Relaxed structures from a DFT study of Ga on Mo's site in free-standing monolayer 2H-MoS2

They can include metastable forms and reference structures, such as a clean host or a free molecule. Learned potentials proposed many of the starting structures, and made any amorphous part.

A slab (GaMo35S72, charge +1, net moment 2 μB), relaxed in rev-vdW-DF2:
108
Lattice="19.0201 0 0 -9.5101 16.4719 0 0 0 19" pbc="T T F"
S 9.505 1.831 7.74
S 12.682 1.826 7.72
S 15.894 1.805 7.721
S -1.582 4.647 7.725
S 7.928 4.572 7.75
S 11.096 4.575 7.731
S 14.27 4.576 7.72
S -3.176 7.343 7.733
S 0.005 7.346 7.74
S 3.179 7.33 7.749
S 9.515 7.32 7.75
S 12.677 7.325 7.74
S -1.598 10.081 7.746
S 1.578 10.07 7.742
S 4.751 10.053 7.749
S -0.02 12.815 7.746
S 3.15 12.794 7.74
S 4.694 15.519 7.724
S 1.563 15.551 7.734
S 6.333 1.828 7.782
S 0.032 1.934 7.839
S 1.618 4.617 7.758
S 4.765 4.566 7.772
S 6.348 7.316 7.752
S -4.768 10.084 7.762
S 7.938 10.062 7.772
S 11.094 10.074 7.781
S -6.371 12.849 7.849
S -3.199 12.828 7.786
S 6.32 12.762 7.757
S 7.849 15.476 7.836
S -4.803 15.565 7.85
S -1.607 15.56 7.763
S 3.167 1.795 7.854
S 9.539 12.831 7.853
S -8.16 15.692 8.203
Mo 9.508 0.002 9.312
Mo 12.659 -0.001 9.298
Mo 7.938 2.746 9.325
Mo 11.104 2.742 9.298
Mo 14.281 2.736 9.277
Mo -1.557 2.834 9.276
Mo -3.179 5.509 9.298
Mo 0.009 5.529 9.317
Mo 3.19 5.52 9.334
Mo 6.352 5.493 9.326
Mo 9.519 5.485 9.31
Mo 12.687 5.484 9.298
Mo -1.588 8.249 9.308
Mo 1.587 8.249 9.315
Mo 4.759 8.234 9.32
Mo 7.929 8.224 9.325
Mo 11.101 8.224 9.325
Mo 14.262 8.236 9.312
Mo 6.324 10.949 9.333
Mo -3.173 10.982 9.332
Mo -0.006 10.985 9.314
Mo 3.16 10.973 9.315
Mo -1.587 13.729 9.332
Mo 1.573 13.723 9.308
Mo 4.726 13.7 9.316
Mo 6.277 16.403 9.274
Mo 6.353 0.004 9.362
Mo 1.634 2.847 9.372
Mo 4.774 2.757 9.37
Mo 9.509 10.959 9.369
Mo 12.683 10.968 9.361
Mo 7.861 13.633 9.37
Mo -4.752 13.725 9.401
Mo 3.239 0.008 9.507
Mo 11.123 13.663 9.507
Ga -9.367 16.391 10.168
S 15.89 1.807 10.816
S 6.377 1.846 10.922
S 9.533 1.833 10.881
S 12.698 1.835 10.86
S -1.597 4.628 10.873
S 4.778 4.606 10.912
S 7.945 4.578 10.889
S 11.109 4.568 10.87
S 14.27 4.558 10.859
S 1.602 4.67 10.922
S -3.173 7.327 10.875
S -0.004 7.35 10.885
S 3.174 7.348 10.895
S 6.345 7.318 10.894
S 9.517 7.303 10.889
S 12.689 7.3 10.88
S -4.74 10.04 10.904
S 4.734 10.049 10.895
S 7.91 10.032 10.911
S 11.1 10.026 10.921
S -1.581 10.065 10.888
S 1.577 10.071 10.886
S 6.268 12.75 10.921
S -3.138 12.793 10.923
S 0.003 12.809 10.888
S 3.143 12.8 10.885
S 4.705 15.541 10.872
S -1.555 15.557 10.904
S 1.578 15.556 10.875
S 3.199 1.893 10.979
S 0.009 2.047 10.997
S -6.279 12.728 10.994
S 9.47 12.755 10.978
S 7.743 15.441 10.994
S -4.653 15.545 10.994
S -7.655 15.4 11.28

A slab (GaMo35S72, net moment 3 μB), relaxed in rev-vdW-DF2:
108
Lattice="19.0201 0 0 -9.5101 16.4719 0 0 0 19" pbc="T T F"
S 3.165 1.829 7.945
S 6.345 1.832 7.931
S 9.51 1.831 7.93
S 12.675 1.832 7.932
S 15.856 1.827 7.947
S 0 1.911 7.942
S -1.594 4.621 7.92
S 1.593 4.621 7.92
S 4.759 4.579 7.931
S 7.926 4.576 7.932
S 11.094 4.576 7.932
S 14.261 4.579 7.932
S -3.173 7.332 7.929
S 0 7.338 7.93
S 3.172 7.332 7.929
S 6.341 7.32 7.93
S 9.51 7.319 7.932
S 12.679 7.32 7.93
S -4.747 10.059 7.928
S -1.582 10.068 7.928
S 1.582 10.068 7.929
S 4.747 10.058 7.929
S 7.923 10.061 7.931
S 11.096 10.061 7.931
S -6.305 12.781 7.918
S -3.155 12.803 7.93
S 0 12.808 7.928
S 3.154 12.803 7.931
S 6.304 12.781 7.92
S 9.509 12.817 7.944
S -7.853 15.514 7.938
S -4.71 15.541 7.918
S 4.71 15.541 7.92
S 7.852 15.516 7.94
S -1.575 15.554 7.929
S 1.574 15.554 7.929
Mo 9.51 0 9.5
Ga 19.017 0.001 9.496
Mo 4.762 2.75 9.5
Mo 7.928 2.745 9.5
Mo 11.092 2.745 9.5
Mo 14.257 2.75 9.501
Mo -1.607 2.83 9.502
Mo 1.607 2.829 9.502
Mo -3.176 5.509 9.5
Mo 0 5.515 9.501
Mo 3.176 5.509 9.5
Mo 6.341 5.493 9.5
Mo 9.51 5.491 9.5
Mo 12.679 5.493 9.5
Mo -4.756 8.236 9.5
Mo -1.586 8.245 9.5
Mo 1.586 8.245 9.5
Mo 4.755 8.236 9.5
Mo 7.923 8.233 9.5
Mo 11.096 8.233 9.5
Mo -6.327 10.967 9.499
Mo -3.163 10.976 9.499
Mo 0 10.981 9.5
Mo 3.163 10.976 9.5
Mo 6.327 10.967 9.5
Mo 9.51 10.972 9.5
Mo -7.864 13.666 9.498
Mo -4.735 13.715 9.499
Mo -1.577 13.723 9.5
Mo 1.576 13.723 9.5
Mo 4.733 13.714 9.501
Mo 7.863 13.666 9.5
Mo -6.257 16.449 9.498
Mo 6.256 16.448 9.501
Mo -3.152 16.468 9.5
Mo 3.151 16.468 9.5
S 3.165 1.827 11.056
S 6.345 1.832 11.069
S 9.51 1.831 11.07
S 12.675 1.832 11.069
S 15.855 1.827 11.056
S -0.001 1.914 11.061
S -1.594 4.623 11.082
S 1.594 4.622 11.081
S 4.759 4.579 11.069
S 7.926 4.576 11.068
S 11.094 4.576 11.068
S 14.261 4.579 11.069
S -3.173 7.332 11.071
S 0 7.339 11.07
S 3.172 7.332 11.071
S 6.341 7.32 11.069
S 9.51 7.319 11.068
S 12.679 7.321 11.069
S -4.747 10.059 11.07
S -1.583 10.068 11.071
S 1.581 10.068 11.072
S 4.747 10.058 11.071
S 7.924 10.061 11.069
S 11.096 10.061 11.069
S -6.305 12.782 11.08
S -3.156 12.803 11.069
S -0.001 12.808 11.072
S 3.154 12.802 11.07
S 6.304 12.78 11.081
S 9.51 12.817 11.055
S -7.856 15.517 11.056
S -4.712 15.541 11.08
S 4.709 15.541 11.082
S 7.855 15.517 11.059
S -1.575 15.553 11.071
S 1.574 15.553 11.071

A slab (GaMo35S72, charge -1, net moment 2 μB), relaxed in rev-vdW-DF2:
108
Lattice="19.0201 0 0 -9.5101 16.4719 0 0 0 19" pbc="T T F"
S 3.192 1.844 7.93
S 6.355 1.832 7.934
S 9.515 1.831 7.935
S 12.681 1.83 7.936
S 0.001 1.901 7.94
S -1.587 4.623 7.921
S 1.599 4.609 7.926
S 4.763 4.588 7.935
S 7.931 4.579 7.936
S 11.099 4.577 7.937
S 14.268 4.577 7.935
S -3.169 7.331 7.934
S 0.003 7.337 7.933
S 3.171 7.332 7.931
S 6.343 7.325 7.935
S 9.513 7.323 7.937
S 12.683 7.322 7.935
S -4.745 10.061 7.932
S -1.582 10.067 7.931
S 1.579 10.066 7.932
S 4.742 10.056 7.932
S 7.925 10.067 7.934
S 11.098 10.067 7.933
S -6.299 12.785 7.917
S -3.154 12.805 7.931
S -0.003 12.806 7.931
S 3.145 12.798 7.932
S 6.289 12.773 7.916
S 9.507 12.83 7.948
S -7.863 15.522 7.935
S 4.697 15.533 7.918
S 7.824 15.499 7.934
S -4.719 15.553 7.923
S -1.575 15.552 7.93
S 1.57 15.551 7.932
S 15.865 1.82 7.95
Mo 3.244 0.022 9.495
Mo 7.935 2.748 9.502
Mo 11.098 2.744 9.503
Mo 14.266 2.748 9.502
Mo -1.583 2.829 9.499
Mo 1.64 2.799 9.497
Mo 4.772 2.756 9.5
Mo -3.17 5.508 9.503
Mo 0.003 5.514 9.501
Mo 3.174 5.514 9.502
Mo 6.347 5.498 9.502
Mo 9.515 5.493 9.503
Mo 12.685 5.493 9.503
Mo -4.752 8.238 9.503
Mo -1.583 8.245 9.503
Mo 1.586 8.244 9.503
Mo 4.752 8.236 9.503
Mo 7.926 8.239 9.502
Mo 11.1 8.239 9.502
Mo -6.325 10.973 9.5
Mo -3.161 10.979 9.502
Mo -0.002 10.98 9.503
Mo 3.158 10.973 9.503
Mo 6.32 10.966 9.501
Mo 9.512 10.981 9.499
Mo -7.85 13.685 9.494
Mo -4.733 13.718 9.498
Mo -1.577 13.724 9.502
Mo 1.572 13.72 9.503
Mo 4.722 13.708 9.501
Mo 7.842 13.657 9.496
Mo 6.239 16.436 9.498
Mo -3.148 16.464 9.5
Mo -0.001 16.47 9.503
Mo 3.146 16.462 9.503
Ga 9.506 16.468 9.479
S 15.87 1.816 11.048
S 0.003 1.889 11.046
S 9.509 12.836 11.044
S -7.873 15.529 11.042
S 7.836 15.504 11.049
S 3.189 1.84 11.064
S 6.352 1.831 11.067
S 9.514 1.831 11.071
S 12.683 1.83 11.07
S -1.585 4.619 11.081
S 1.599 4.604 11.075
S 4.762 4.585 11.068
S 7.93 4.579 11.069
S 11.099 4.577 11.069
S 14.269 4.576 11.071
S -3.169 7.331 11.072
S 0.003 7.335 11.072
S 3.171 7.33 11.075
S 6.343 7.325 11.07
S 9.513 7.324 11.069
S 12.683 7.323 11.071
S -4.746 10.063 11.071
S -1.583 10.068 11.074
S 1.579 10.066 11.075
S 4.743 10.057 11.073
S 7.926 10.069 11.068
S 11.097 10.07 11.068
S -6.303 12.79 11.078
S -3.157 12.807 11.07
S -0.004 12.807 11.074
S 3.147 12.798 11.073
S 6.293 12.777 11.083
S 4.702 15.533 11.084
S -4.724 15.554 11.072
S -1.577 15.553 11.074
S 1.57 15.551 11.074

A slab (GaMo35S72, charge -2, net moment 1 μB), relaxed in rev-vdW-DF2:
108
Lattice="19.0201 0 0 -9.5101 16.4719 0 0 0 19" pbc="T T F"
S 3.18 1.838 7.94
S 6.349 1.826 7.934
S 9.517 1.826 7.932
S 12.691 1.823 7.934
S -1.582 4.636 7.912
S 1.597 4.625 7.917
S 4.756 4.585 7.934
S 7.928 4.574 7.933
S 11.103 4.571 7.934
S 14.277 4.569 7.934
S -3.168 7.336 7.929
S 0.003 7.346 7.928
S 3.169 7.339 7.925
S 6.339 7.321 7.932
S 9.513 7.319 7.933
S 12.686 7.317 7.932
S -4.745 10.064 7.927
S -1.583 10.072 7.926
S 1.578 10.071 7.926
S 4.739 10.058 7.926
S 7.917 10.06 7.935
S 11.103 10.061 7.935
S -6.319 12.793 7.92
S -3.163 12.807 7.931
S -0.004 12.807 7.926
S 3.15 12.797 7.93
S 6.304 12.775 7.919
S 9.509 12.798 7.94
S -4.727 15.547 7.918
S -1.577 15.549 7.926
S 1.573 15.547 7.929
S 4.703 15.523 7.914
S 15.889 1.807 7.962
S 0.009 1.916 7.954
S -7.896 15.54 7.951
S 7.851 15.504 7.952
Ga 0.002 -0.002 9.496
Mo 3.245 0.004 9.498
Mo 7.933 2.742 9.498
Mo 11.103 2.738 9.499
Mo 14.277 2.738 9.5
Mo 1.643 2.833 9.499
Mo 4.766 2.751 9.498
Mo -1.576 2.86 9.501
Mo -3.164 5.515 9.499
Mo 0.005 5.527 9.499
Mo 3.169 5.526 9.498
Mo 6.343 5.494 9.498
Mo 9.515 5.487 9.498
Mo 12.69 5.487 9.499
Mo -4.75 8.24 9.498
Mo 4.749 8.239 9.499
Mo 7.924 8.231 9.499
Mo 11.102 8.23 9.499
Mo -1.583 8.252 9.498
Mo 1.586 8.252 9.498
Mo -6.317 10.974 9.499
Mo -3.162 10.978 9.498
Mo -0.003 10.983 9.498
Mo 3.157 10.972 9.499
Mo 6.309 10.964 9.5
Mo 9.51 10.968 9.5
Mo 7.88 13.632 9.5
Mo -4.742 13.719 9.498
Mo -1.578 13.721 9.498
Mo 1.572 13.717 9.499
Mo 4.726 13.704 9.501
Mo 11.126 13.66 9.499
Mo 6.246 16.405 9.501
Mo -3.152 16.455 9.498
Mo -0.001 16.465 9.498
Mo 3.151 16.454 9.5
S 15.889 1.807 11.039
S 0.009 1.92 11.048
S -7.897 15.542 11.044
S 7.854 15.506 11.045
S 3.181 1.837 11.056
S 6.349 1.826 11.062
S 9.516 1.826 11.065
S 12.69 1.823 11.066
S -1.582 4.638 11.087
S 1.598 4.626 11.081
S 4.756 4.585 11.062
S 7.928 4.573 11.063
S 11.103 4.571 11.063
S 14.277 4.57 11.065
S -3.168 7.337 11.068
S 0.003 7.347 11.068
S 3.169 7.339 11.072
S 6.339 7.321 11.065
S 9.513 7.318 11.064
S 12.687 7.317 11.065
S -4.744 10.064 11.07
S -1.583 10.072 11.07
S 1.577 10.07 11.07
S 4.738 10.057 11.073
S 7.917 10.059 11.064
S 11.104 10.06 11.063
S -6.318 12.793 11.077
S -3.162 12.807 11.065
S -0.005 12.807 11.07
S 3.149 12.796 11.07
S 6.304 12.775 11.082
S 9.509 12.797 11.059
S -4.727 15.547 11.077
S -1.578 15.549 11.069
S 1.572 15.547 11.069
S 4.703 15.523 11.088
